Relaxed crystal structures

PbSe (Cmcm), relaxed in optB86b-vdW:
{"group": "Cmcm", "cell": {"a": 4.274, "b": 11.961, "c": 4.47}, "sites": [["Pb", "4c", 0, 0.1287, 0.25], ["Se", "4c", 0, 0.3663, 0.25]]}

GeSe (P63mc), relaxed in optB86b-vdW:
{"group": "P6_3mc", "cell": {"a": 3.782, "c": 15.506}, "sites": [["Se", "2b", "1/3", "2/3", 0.0973], ["Ge", "2b", "1/3", "2/3", 0.6852], ["Ge", "2a", 0, 0, 0.3128], ["Se", "2b", "1/3", "2/3", 0.4005]]}

GeS (P63mc), relaxed in optB86b-vdW:
{"group": "P6_3mc", "cell": {"a": 3.628, "c": 15.106}, "sites": [["S", "2b", "1/3", "2/3", 0.0973], ["Ge", "2b", "1/3", "2/3", 0.6802], ["Ge", "2a", 0, 0, 0.3156], ["S", "2b", "1/3", "2/3", 0.3983]]}

SiTe (P63mc), relaxed in optB86b-vdW:
{"group": "P6_3mc", "cell": {"a": 3.879, "c": 15.739}, "sites": [["Te", "2b", "1/3", "2/3", 0.1058], ["Si", "2b", "1/3", "2/3", 0.7012], ["Si", "2a", 0, 0, 0.2972], ["Te", "2b", "1/3", "2/3", 0.3926]]}

GeS (P-3c1), relaxed in optB86b-vdW:
{"group": "P-3c1", "cell": {"a": 9.587, "c": 15.724}, "sites": [["S", "4c", 0, 0, 0.1424], ["S", "12g", 0.2873, 0.8594, 0.1451], ["S", "12g", 0.7133, 0.1416, 0.1448], ["Ge", "4d", "1/3", "2/3", 0.0659], ["Ge", "12g", 0.1908, 0.2394, 0.0645], ["Ge", "12g", 0.4765, 0.0954, 0.0651]]}

GeS (P31c), relaxed in optB86b-vdW:
{"group": "P31c", "cell": {"a": 9.587, "c": 15.722}, "sites": [["S", "2b", "1/3", "2/3", 0.3947], ["S", "6c", 0.6199, 0.5231, 0.3936], ["S", "6c", 0.0497, 0.8115, 0.3923], ["S", "2b", "1/3", "2/3", 0.1036], ["S", "6c", 0.6201, 0.5245, 0.1033], ["S", "6c", 0.0501, 0.8112, 0.1051], ["Ge", "2b", "1/3", "2/3", 0.8135], ["Ge", "6c", 0.5231, 0.904, 0.3141], ["Ge", "6c", 0.8094, 0.7609, 0.3131], ["Ge", "2a", 0, 0, 0.1846], ["Ge", "6c", 0.1424, 0.429, 0.1839], ["Ge", "6c", 0.8571, 0.5707, 0.1833]]}

PbO (P4/nmm), relaxed in optB86b-vdW:
{"group": "P4/nmm", "origin": 1, "cell": {"a": 4.029, "c": 5.013}, "sites": [["Pb", "2c", 0, 0.5, 0.2372], ["O", "2a", 0, 0, 0]]}

GeS (R3m), relaxed in optB86b-vdW:
{"group": "R3m", "cell": {"a": 3.794, "c": 9.79}, "sites": [["Ge", "3a", 0, 0, 0], ["S", "3a", 0, 0, 0.4683]]}
